Relaxed structures from a DFT study of Hf(OtBu)4 adsorbed on amorphous Si3N4 with 4.3 NH2 and 4.3 NH per nm²

They can include metastable forms and reference structures, such as a clean host or a free molecule. Learned potentials proposed many of the starting structures, and made any amorphous part.

A slab (C16H92HfN92O4Si62), relaxed in r2SCAN+rVV10 with the first 78 atoms held:
267
Lattice="14.8504 0 0 -0.2059 15.6823 0 0 0 33" pbc="T T F"
H 13.02 4.703 5
H 5.492 12.544 5
H 11.577 2.737 5.169
H 2.224 5.796 5.18
H 4.048 10.578 5.169
H 9.546 13.637 5.18
H 4.895 0.087 5.398
H 6.408 2.757 5.417
H 12.217 7.928 5.398
H 13.73 10.598 5.417
H 0.223 4.558 5.589
H 7.545 12.399 5.589
H 4.157 3.87 5.727
H 11.479 11.711 5.727
H 0.017 7.137 5.786
H 7.34 14.978 5.786
Si 12.192 3.86 5.898
Si 4.664 11.701 5.898
H 9.923 7.277 6.009
H 2.395 15.118 6.009
H 13.265 0.943 6.179
H 5.737 8.784 6.179
N 12.342 7.451 6.282
N 4.814 15.292 6.282
H 1.965 1.413 6.474
N 8.97 2.868 6.483
N 0.587 4.529 6.536
Si 2.178 5.07 6.478
H 9.287 9.254 6.474
N 1.441 10.709 6.483
N 7.909 12.37 6.536
Si 9.501 12.911 6.478
N 3.631 4.099 6.553
H 8.647 6.42 6.608
H 5.314 6.986 6.606
N 10.953 11.94 6.553
H 1.118 14.262 6.608
H 12.636 14.827 6.606
Si 7.124 2.7 6.714
N 10.98 4.927 6.706
Si 14.446 10.541 6.714
N 3.452 12.768 6.706
N 5.484 6.014 6.828
N 12.807 13.855 6.828
Si 10.975 6.671 6.867
Si 13.918 7.426 6.882
Si 3.447 14.512 6.867
Si 6.389 15.267 6.882
N 8.33 5.551 7.019
N 0.802 13.392 7.019
N 13.073 3.293 7.276
N 5.545 11.134 7.276
N 2.119 1.667 7.433
Si 9.514 4.366 7.401
N 9.441 9.508 7.433
Si 1.986 12.207 7.401
N 6.909 1.189 7.522
Si 13.011 1.568 7.501
N 14.232 9.03 7.522
Si 5.483 9.409 7.501
Si 4.238 5.205 7.707
Si 11.56 13.046 7.707
Si 14.318 4.451 7.774
Si 6.811 5.541 7.783
N 2.79 6.118 7.84
Si 6.79 12.292 7.774
Si 14.133 13.382 7.783
N 10.112 13.959 7.84
Si 9.845 1.893 7.914
N 6.641 3.792 7.904
Si 2.317 9.735 7.914
N 13.963 11.633 7.904
N 11.346 1.037 7.985
N 3.818 8.878 7.985
N 14.023 6.166 8.137
N 6.495 14.007 8.137
N 10.729 7.092 8.543
N 3.201 14.934 8.543
Si 3.138 1.025 8.626
N 14.389 1.164 8.555
Si 0.961 2.193 8.615
Si 10.461 8.868 8.628
N 6.86 9.008 8.56
Si 8.284 10.034 8.617
N 9.87 3.391 8.787
Si 2.905 7.547 8.835
N 2.334 11.232 8.787
Si 10.225 15.387 8.843
N 9.027 0.708 8.887
N 1.5 8.549 8.891
N 4.621 1.683 8.992
Si 5.537 3.096 9.033
N 0.437 3.785 9.005
N 11.946 9.523 9.001
Si 12.866 10.935 9.041
N 7.771 11.632 8.997
Si 7.383 1.085 9.215
Si 14.705 8.925 9.217
N 4.674 4.534 9.342
N 6.42 6.383 9.318
N 12 12.374 9.344
N 13.741 14.224 9.316
N 2.148 1.866 9.805
Si 13.79 6.341 9.822
N 9.471 9.707 9.808
Si 6.274 14.184 9.823
Si 14.511 0.03 9.89
Si 6.986 7.872 9.898
N 6.776 2.481 10.091
Si 11.012 6.256 10.098
N 14.117 10.326 10.093
Si 3.5 14.099 10.098
N 6.36 0.111 10.252
N 12.498 5.323 10.264
N 13.679 7.952 10.253
N 4.984 13.165 10.268
Si 2.659 11.258 10.449
Si 10.18 3.417 10.454
Si 5.716 5.368 10.513
N 3.526 7.372 10.45
Si 13.042 13.207 10.512
N 10.835 15.22 10.468
Si 4.933 1.019 10.608
Si 0.691 4.33 10.634
N 0.369 5.959 10.606
N 8.426 7.308 10.619
Si 12.246 8.85 10.617
Si 8.029 12.183 10.62
N 7.719 13.817 10.593
N 0.896 15.151 10.612
N 9.94 5.093 10.758
N 4.186 10.505 10.829
N 2.429 12.937 10.757
N 11.702 2.673 10.873
N 11.074 7.665 11.146
N 3.554 15.514 11.135
N 2.301 4.331 11.242
N 9.633 12.172 11.24
N 13.686 0.745 11.255
Si 11.94 0.953 11.295
Si 2.695 2.668 11.253
N 6.164 8.588 11.265
Si 4.414 8.791 11.271
Si 10.015 10.505 11.262
Si 12.734 4.001 11.416
N 7.157 4.748 11.382
Si 8.51 5.782 11.432
Si 5.213 11.824 11.398
N 14.487 12.594 11.38
Si 0.992 13.624 11.42
N 9.069 2.632 11.49
Si 7.435 3.062 11.537
Si 3.098 5.93 11.531
H 0.526 6.457 11.476
N 1.56 10.495 11.516
Si -0.079 10.909 11.542
Si 10.426 13.768 11.547
H 7.856 14.302 11.475
N 4.339 2.339 11.578
N 14.391 3.442 11.603
N 11.664 10.175 11.584
N 6.875 11.306 11.581
Si 2.153 0.116 11.825
Si 9.463 7.958 11.845
N 4.745 5.659 11.899
N 12.077 13.503 11.898
Si 14.706 1.859 12.22
H 9.477 2.054 12.213
Si 7.169 9.723 12.225
H 1.976 9.914 12.236
N 1.627 1.698 12.305
N 8.945 9.545 12.317
H 4.797 2.598 12.446
H 12.121 10.432 12.453
H 5.068 5.16 12.716
H 12.409 13.029 12.726
N 2.114 6.521 12.793
N 9.456 14.319 12.842
N 11.382 0.916 12.937
N 12.348 4.673 12.945
N 8.988 6.643 12.883
N 3.811 8.772 12.905
N 1.478 14.485 12.873
N 6.732 2.474 13.014
H 11.572 5.32 12.971
N 14.074 10.336 13.029
N 4.788 12.413 12.958
H 2.172 7.472 13.123
H 3.869 12.813 13.078
H 6.805 1.477 13.182
H 14.179 9.348 13.23
H 9.541 15.252 13.215
H 1.614 5.89 13.395
H 4.057 7.931 13.416
H 4.222 9.549 13.415
H 8.97 13.664 13.431
H 11.63 0.1 13.484
H 11.568 1.742 13.499
H 2.058 14.099 13.605
H 9.522 6.263 13.65
H 5.052 11.844 13.75
H 7.062 2.956 13.84
H 12.367 4.097 13.78
N 6.526 9.655 13.833
H 14.365 10.861 13.843
H 13.766 0.682 13.944
N 14.243 1.58 13.908
H 10.066 3.972 13.898
H 1.648 3.625 14.064
H 6.388 8.708 14.164
H 13.913 14.217 14.229
H 0.292 1.418 14.362
H 9.341 2.455 14.425
H 7.124 10.126 14.501
H 14.646 5.236 14.645
C 9.614 3.462 14.748
H 2.891 4.614 14.852
C 2.139 3.837 15.015
H 8.705 3.997 15.037
H 12.338 13.899 15.012
C 13.424 13.812 15.119
H 13.673 12.749 15.182
H 2.647 2.926 15.341
H 0.934 6.349 15.45
O 11.803 2.806 15.474
C 0.303 5.467 15.587
H 0.975 15.043 15.59
H 11.325 5.396 15.698
C 10.574 3.381 15.929
C 1.121 4.269 16.066
O 13.634 0.2 16.304
Hf 13.463 2.135 16.333
O 0.233 3.194 16.289
H 14.391 5.711 16.331
C 13.879 14.548 16.38
C 10.872 4.775 16.476
H 0.951 13.538 16.525
C 0.553 14.555 16.471
H 9.785 1.488 16.589
H 9.962 5.266 16.829
C 9.956 2.487 17
H 2.578 5.392 17.209
H 8.997 2.889 17.335
H 11.574 4.704 17.311
C 1.838 4.605 17.371
H 0.871 15.099 17.363
C 13.267 13.896 17.616
H 12.178 13.95 17.567
H 13.561 12.846 17.691
H 2.352 3.72 17.754
H 10.622 2.401 17.856
H 1.129 4.947 18.123
O 12.985 2.411 18.185
H 13.598 14.413 18.517
H 0.319 3.247 19.424
H 13.937 4.516 19.455
C 13.151 2.51 19.585
H 14.516 0.839 19.66
H 11.485 3.877 19.786
H 12.814 0.4 19.885
C 14.226 3.551 19.877
H 11.057 2.176 20.036
C 13.575 1.146 20.121
C 11.824 2.931 20.213
H 14.374 3.671 20.952
H 13.712 1.177 21.204
H 11.936 3.059 21.292

A slab (C16H92HfN92O4Si62), relaxed in r2SCAN+rVV10 with the first 78 atoms held:
267
Lattice="14.8504 0 0 -0.2059 15.6823 0 0 0 33" pbc="T T F"
H 13.02 4.703 5
H 5.492 12.544 5
H 11.577 2.737 5.169
H 2.224 5.796 5.18
H 4.048 10.578 5.169
H 9.546 13.637 5.18
H 4.895 0.087 5.398
H 6.408 2.757 5.417
H 12.217 7.928 5.398
H 13.73 10.598 5.417
H 0.223 4.558 5.589
H 7.545 12.399 5.589
H 4.157 3.87 5.727
H 11.479 11.711 5.727
H 0.017 7.137 5.786
H 7.34 14.978 5.786
Si 12.192 3.86 5.898
Si 4.664 11.701 5.898
H 9.923 7.277 6.009
H 2.395 15.118 6.009
H 13.265 0.943 6.179
H 5.737 8.784 6.179
N 12.342 7.451 6.282
N 4.814 15.292 6.282
H 1.965 1.413 6.474
N 8.97 2.868 6.483
N 0.587 4.529 6.536
Si 2.178 5.07 6.478
H 9.287 9.254 6.474
N 1.441 10.709 6.483
N 7.909 12.37 6.536
Si 9.501 12.911 6.478
N 3.631 4.099 6.553
H 8.647 6.42 6.608
H 5.314 6.986 6.606
N 10.953 11.94 6.553
H 1.118 14.262 6.608
H 12.636 14.827 6.606
Si 7.124 2.7 6.714
N 10.98 4.927 6.706
Si 14.446 10.541 6.714
N 3.452 12.768 6.706
N 5.484 6.014 6.828
N 12.807 13.855 6.828
Si 10.975 6.671 6.867
Si 13.918 7.426 6.882
Si 3.447 14.512 6.867
Si 6.389 15.267 6.882
N 8.33 5.551 7.019
N 0.802 13.392 7.019
N 13.073 3.293 7.276
N 5.545 11.134 7.276
N 2.119 1.667 7.433
Si 9.514 4.366 7.401
N 9.441 9.508 7.433
Si 1.986 12.207 7.401
N 6.909 1.189 7.522
Si 13.011 1.568 7.501
N 14.232 9.03 7.522
Si 5.483 9.409 7.501
Si 4.238 5.205 7.707
Si 11.56 13.046 7.707
Si 14.318 4.451 7.774
Si 6.811 5.541 7.783
N 2.79 6.118 7.84
Si 6.79 12.292 7.774
Si 14.133 13.382 7.783
N 10.112 13.959 7.84
Si 9.845 1.893 7.914
N 6.641 3.792 7.904
Si 2.317 9.735 7.914
N 13.963 11.633 7.904
N 11.346 1.037 7.985
N 3.818 8.878 7.985
N 14.023 6.166 8.137
N 6.495 14.007 8.137
N 10.729 7.092 8.543
N 3.201 14.934 8.543
Si 3.138 1.026 8.629
N 14.387 1.165 8.561
Si 0.961 2.192 8.616
Si 10.461 8.867 8.628
N 6.861 9.011 8.559
Si 8.285 10.036 8.615
N 9.861 3.391 8.788
Si 2.903 7.545 8.836
N 2.329 11.233 8.787
Si 10.224 15.387 8.838
N 9.027 0.709 8.891
N 1.501 8.551 8.893
N 4.623 1.685 8.999
Si 5.542 3.096 9.04
N 0.448 3.789 8.996
N 11.946 9.524 8.998
Si 12.865 10.936 9.039
N 7.769 11.632 8.998
Si 7.381 1.085 9.217
Si 14.705 8.926 9.216
N 4.678 4.536 9.343
N 6.419 6.39 9.314
N 12 12.374 9.341
N 13.746 14.224 9.318
N 2.147 1.865 9.808
Si 13.799 6.344 9.823
N 9.472 9.71 9.807
Si 6.268 14.184 9.823
Si 14.514 0.03 9.902
Si 6.987 7.875 9.894
N 6.786 2.483 10.098
Si 11.025 6.26 10.101
N 14.114 10.326 10.094
Si 3.491 14.101 10.103
N 6.356 0.111 10.254
N 12.509 5.326 10.271
N 13.681 7.954 10.255
N 4.979 13.165 10.271
Si 2.653 11.257 10.447
Si 10.186 3.418 10.45
Si 5.72 5.374 10.509
N 3.524 7.367 10.453
Si 13.044 13.207 10.51
N 10.838 15.211 10.458
Si 4.926 1.015 10.617
Si 0.703 4.338 10.621
N 0.394 5.973 10.589
N 8.428 7.314 10.614
Si 12.25 8.855 10.614
Si 8.024 12.183 10.621
N 7.713 13.817 10.593
N 0.898 15.147 10.625
N 11.711 2.666 10.832
N 9.955 5.097 10.759
N 4.181 10.495 10.809
N 2.426 12.934 10.765
N 11.076 7.673 11.142
N 3.545 15.515 11.139
N 2.307 4.33 11.242
N 9.628 12.172 11.239
N 13.686 0.744 11.266
Si 11.937 0.95 11.275
Si 2.688 2.662 11.261
N 6.163 8.589 11.263
Si 4.412 8.787 11.265
Si 10.015 10.508 11.259
Si 12.741 3.984 11.402
N 7.166 4.76 11.367
Si 8.52 5.788 11.422
Si 5.204 11.811 11.386
N 14.486 12.593 11.389
Si 0.993 13.624 11.438
N 9.084 2.655 11.515
Si 7.448 3.078 11.538
Si 3.103 5.924 11.536
H 0.537 6.462 11.467
N 1.558 10.497 11.521
Si -0.082 10.907 11.544
Si 10.423 13.766 11.538
H 7.851 14.305 11.472
N 4.336 2.334 11.589
N 14.402 3.462 11.582
N 11.664 10.181 11.582
N 6.869 11.307 11.583
Si 2.143 0.12 11.847
Si 9.467 7.962 11.839
N 4.753 5.661 11.9
N 12.072 13.495 11.894
Si 14.687 1.879 12.238
H 9.496 2.066 12.23
Si 7.168 9.722 12.224
H 1.969 9.893 12.224
N 1.617 1.704 12.318
N 8.945 9.547 12.315
H 4.808 2.627 12.438
H 12.118 10.434 12.453
H 5.077 5.158 12.715
H 12.39 12.983 12.704
N 2.131 6.502 12.816
N 9.458 14.317 12.838
N 11.325 0.928 12.905
N 8.997 6.644 12.878
N 3.81 8.774 12.9
N 1.474 14.486 12.888
N 6.745 2.54 13.034
N 12.323 4.572 12.965
N 14.069 10.325 13.028
N 4.751 12.353 12.957
H 11.404 4.972 13.089
H 2.179 7.452 13.15
H 3.789 12.636 13.09
H 14.152 9.33 13.204
H 9.503 15.258 13.195
H 6.818 1.553 13.251
H 11.578 0.088 13.414
H 11.741 1.702 13.417
H 1.617 5.865 13.4
H 4.064 7.937 13.415
H 4.21 9.558 13.406
H 8.947 13.663 13.407
H 9.566 6.265 13.619
H 12.587 3.992 13.749
H 5.075 11.787 13.73
H 2.028 14.152 13.665
N 14.038 1.814 13.834
H 7.057 3.066 13.841
N 6.534 9.645 13.836
H 14.401 10.821 13.846
H 4.519 14.866 13.761
H 2.676 3.438 14.08
H 13.855 0.876 14.17
H 6.377 8.694 14.151
H 13.02 14.446 14.246
H 4.942 0.852 14.322
H 14.645 2.25 14.525
H 0.396 4.419 14.537
H 7.155 10.085 14.506
H 6.014 15.317 14.575
C 4.933 15.486 14.556
H 0.153 13.055 14.682
H 3.407 4.787 14.983
C 3 3.776 15.066
H 12.009 13.365 15.221
C 12.651 14.249 15.255
H 3.792 3.106 15.412
H 3.905 13.074 15.493
C 0.701 4.664 15.559
H 1.024 5.707 15.587
H 12.049 15.098 15.589
C -0.159 12.877 15.714
H 14.128 11.941 15.77
O 2.931 15.457 15.844
C 4.317 15.149 15.908
C 1.818 3.737 16.032
O 1.302 2.414 16.058
H 14.678 4.559 16.206
H 5.494 13.349 16.219
C 4.448 13.664 16.231
C 13.831 14.043 16.197
O 14.608 15.226 16.178
H 0.732 12.778 16.339
Hf 1.551 0.564 16.6
H 5.056 1.373 16.779
C 5.159 0.31 17.011
H 6.222 0.083 17.113
H 4.03 13.457 17.219
C 2.261 4.112 17.443
H 2.659 5.129 17.472
C 13.351 13.803 17.625
H 12.718 12.915 17.683
H 3.039 3.426 17.788
H 4.667 0.114 17.966
H 12.779 14.664 17.976
H 1.417 4.047 18.132
H 14.207 13.663 18.29
O 1.813 0.548 18.491
H 1.436 13.958 19.814
H 3.11 14.538 19.849
C 1.832 0.425 19.9
H 3.788 1.332 20.047
H 14.38 15.598 19.996
H 0.07 1.65 20.129
H 2.444 2.476 20.187
C 2.107 14.702 20.248
C 0.416 0.656 20.419
C 2.787 1.476 20.457
H 2.135 14.555 21.329
H 0.382 0.58 21.507
H 2.845 1.41 21.545

A slab (C16H92HfN92O4Si62), relaxed in r2SCAN+rVV10 with the first 78 atoms held:
267
Lattice="14.8504 0 0 -0.2059 15.6823 0 0 0 33" pbc="T T F"
H 13.02 4.703 5
H 5.492 12.544 5
H 11.577 2.737 5.169
H 2.224 5.796 5.18
H 4.048 10.578 5.169
H 9.546 13.637 5.18
H 4.895 0.087 5.398
H 6.408 2.757 5.417
H 12.217 7.928 5.398
H 13.73 10.598 5.417
H 0.223 4.558 5.589
H 7.545 12.399 5.589
H 4.157 3.87 5.727
H 11.479 11.711 5.727
H 0.017 7.137 5.786
H 7.34 14.978 5.786
Si 12.192 3.86 5.898
Si 4.664 11.701 5.898
H 9.923 7.277 6.009
H 2.395 15.118 6.009
H 13.265 0.943 6.179
H 5.737 8.784 6.179
N 12.342 7.451 6.282
N 4.814 15.292 6.282
H 1.965 1.413 6.474
N 8.97 2.868 6.483
N 0.587 4.529 6.536
Si 2.178 5.07 6.478
H 9.287 9.254 6.474
N 1.441 10.709 6.483
N 7.909 12.37 6.536
Si 9.501 12.911 6.478
N 3.631 4.099 6.553
H 8.647 6.42 6.608
H 5.314 6.986 6.606
N 10.953 11.94 6.553
H 1.118 14.262 6.608
H 12.636 14.827 6.606
Si 7.124 2.7 6.714
N 10.98 4.927 6.706
Si 14.446 10.541 6.714
N 3.452 12.768 6.706
N 5.484 6.014 6.828
N 12.807 13.855 6.828
Si 10.975 6.671 6.867
Si 13.918 7.426 6.882
Si 3.447 14.512 6.867
Si 6.389 15.267 6.882
N 8.33 5.551 7.019
N 0.802 13.392 7.019
N 13.073 3.293 7.276
N 5.545 11.134 7.276
N 2.119 1.667 7.433
Si 9.514 4.366 7.401
N 9.441 9.508 7.433
Si 1.986 12.207 7.401
N 6.909 1.189 7.522
Si 13.011 1.568 7.501
N 14.232 9.03 7.522
Si 5.483 9.409 7.501
Si 4.238 5.205 7.707
Si 11.56 13.046 7.707
Si 14.318 4.451 7.774
Si 6.811 5.541 7.783
N 2.79 6.118 7.84
Si 6.79 12.292 7.774
Si 14.133 13.382 7.783
N 10.112 13.959 7.84
Si 9.845 1.893 7.914
N 6.641 3.792 7.904
Si 2.317 9.735 7.914
N 13.963 11.633 7.904
N 11.346 1.037 7.985
N 3.818 8.878 7.985
N 14.023 6.166 8.137
N 6.495 14.007 8.137
N 10.729 7.092 8.543
N 3.201 14.934 8.543
Si 3.139 1.027 8.628
N 14.388 1.168 8.56
Si 0.962 2.194 8.616
Si 10.462 8.868 8.629
N 6.86 9.009 8.56
Si 8.285 10.035 8.616
N 9.858 3.392 8.787
Si 2.902 7.545 8.838
N 2.333 11.233 8.787
Si 10.223 15.387 8.835
N 9.027 0.71 8.89
N 1.5 8.551 8.89
N 4.623 1.683 8.999
Si 5.543 3.096 9.04
N 0.445 3.791 9
N 11.948 9.523 8.995
Si 12.866 10.937 9.041
N 7.771 11.633 8.996
Si 7.381 1.085 9.216
Si 14.705 8.929 9.218
N 4.679 4.535 9.343
N 6.423 6.385 9.316
N 12 12.376 9.342
N 13.745 14.226 9.316
N 2.148 1.867 9.807
Si 13.799 6.345 9.824
N 9.472 9.71 9.808
Si 6.266 14.185 9.821
Si 14.515 0.032 9.898
Si 6.987 7.873 9.897
N 6.791 2.483 10.094
Si 11.022 6.261 10.103
N 14.113 10.328 10.098
Si 3.491 14.1 10.102
N 6.357 0.112 10.255
N 12.51 5.327 10.278
N 13.682 7.954 10.255
N 4.977 13.165 10.265
Si 10.182 3.416 10.447
Si 2.656 11.257 10.449
Si 5.724 5.368 10.511
N 3.519 7.37 10.457
Si 13.044 13.21 10.51
N 10.835 15.213 10.454
Si 4.925 1.013 10.616
Si 0.704 4.343 10.623
N 0.394 5.978 10.594
N 8.428 7.31 10.619
Si 12.251 8.855 10.614
Si 8.027 12.181 10.618
N 7.713 13.816 10.592
N 0.899 15.151 10.62
N 11.71 2.657 10.816
N 9.956 5.093 10.762
N 4.184 10.506 10.828
N 2.424 12.935 10.764
N 11.075 7.674 11.139
N 3.546 15.513 11.142
N 2.308 4.33 11.24
N 9.63 12.173 11.239
N 13.689 0.749 11.264
Si 11.936 0.945 11.268
Si 2.691 2.664 11.262
N 6.162 8.589 11.264
Si 4.411 8.79 11.27
Si 10.015 10.507 11.264
Si 12.733 3.973 11.39
N 7.166 4.752 11.377
Si 8.519 5.784 11.428
Si 5.212 11.824 11.393
N 14.483 12.598 11.384
Si 0.99 13.626 11.431
N 9.087 2.654 11.519
Si 7.448 3.068 11.541
Si 3.107 5.924 11.541
H 0.53 6.469 11.471
N 1.557 10.485 11.508
Si -0.078 10.914 11.549
Si 10.423 13.766 11.537
H 7.836 14.308 11.469
N 4.339 2.336 11.584
N 14.398 3.471 11.589
N 11.664 10.179 11.577
N 6.874 11.304 11.579
Si 2.143 0.118 11.845
Si 9.467 7.959 11.844
N 4.757 5.661 11.897
N 12.073 13.509 11.889
Si 14.694 1.882 12.226
H 9.502 2.057 12.227
Si 7.168 9.722 12.225
H 1.973 9.906 12.229
N 1.619 1.704 12.317
N 8.944 9.546 12.318
H 4.797 2.601 12.45
H 12.145 10.443 12.429
H 5.089 5.189 12.725
H 12.403 13.06 12.729
N 2.155 6.472 12.848
N 11.324 0.924 12.898
N 8.996 6.64 12.881
N 3.799 8.774 12.897
N 9.48 14.309 12.858
N 1.467 14.483 12.884
N 6.747 2.497 13.028
N 12.274 4.512 12.969
N 14.083 10.347 13.032
N 4.805 12.413 12.958
H 11.304 4.777 13.083
H 3.871 12.767 13.106
H 6.832 1.506 13.224
H 2.151 7.427 13.17
H 9.44 15.27 13.157
H 14.222 9.372 13.266
H 8.852 13.683 13.333
H 11.541 0.069 13.401
H 11.755 1.681 13.422
H 1.593 5.836 13.389
H 4.031 7.939 13.424
H 4.179 9.561 13.415
H 9.559 6.27 13.632
H 2.023 14.104 13.636
H 12.562 3.894 13.718
H 5.106 11.835 13.731
N 14.049 1.806 13.835
H 7.049 3.011 13.846
N 6.53 9.648 13.837
H 11.784 7.051 13.885
H 14.219 10.909 13.866
H 6.353 8.699 14.145
H 13.916 0.854 14.159
H 14.048 6.084 14.176
H 12.296 8.712 14.198
H 11.833 11.498 14.183
H 13.79 13.256 14.305
H 14.71 7.717 14.39
H 14.651 2.27 14.505
H 7.16 10.071 14.509
H 2.117 10.671 14.637
C 11.958 7.788 14.672
H 10.728 12.728 14.821
C 14.276 6.859 14.912
H 12.629 14.425 14.955
C 11.436 11.943 15.096
H 11.02 8.002 15.19
C 13.316 13.617 15.221
H 3.591 11.403 15.295
H 2.712 8.36 15.468
C 2.564 11.115 15.53
H 0.173 6.492 15.621
H 10.905 11.158 15.639
C 13.008 7.277 15.653
H 12.185 5.283 15.8
H 2 12.015 15.791
C 12.576 12.496 15.947
H 14.105 14.025 15.858
H 4.267 9.003 16.027
O 13.502 11.444 16.177
C 3.228 8.822 16.312
C 12.459 6.107 16.462
O 13.331 8.322 16.554
C 2.535 10.126 16.692
H 11.575 6.42 17.02
O 1.187 9.832 16.991
H 13.209 5.751 17.171
H 3.209 8.128 17.154
Hf 14.134 9.937 17.211
H 11.337 13.808 17.151
C 12.046 12.988 17.289
H 4.238 10.935 17.767
H 11.538 12.177 17.815
C 3.178 10.734 17.934
H 12.868 13.338 17.916
H 2.682 11.671 18.196
H 3.084 10.047 18.776
O 13.667 10.187 19.056
H 12.889 7.891 20.076
H 11.521 9.015 20.052
C 13.427 9.953 20.429
H 11.887 11.466 20.506
H 0.355 8.746 20.649
C 12.463 8.777 20.55
H 13.506 12.056 20.906
H 0.601 10.47 20.968
C 12.816 11.219 21.022
C -0.09 9.636 21.099
H 12.254 8.546 21.597
H 12.6 11.088 22.084
H 14.63 9.456 22.168
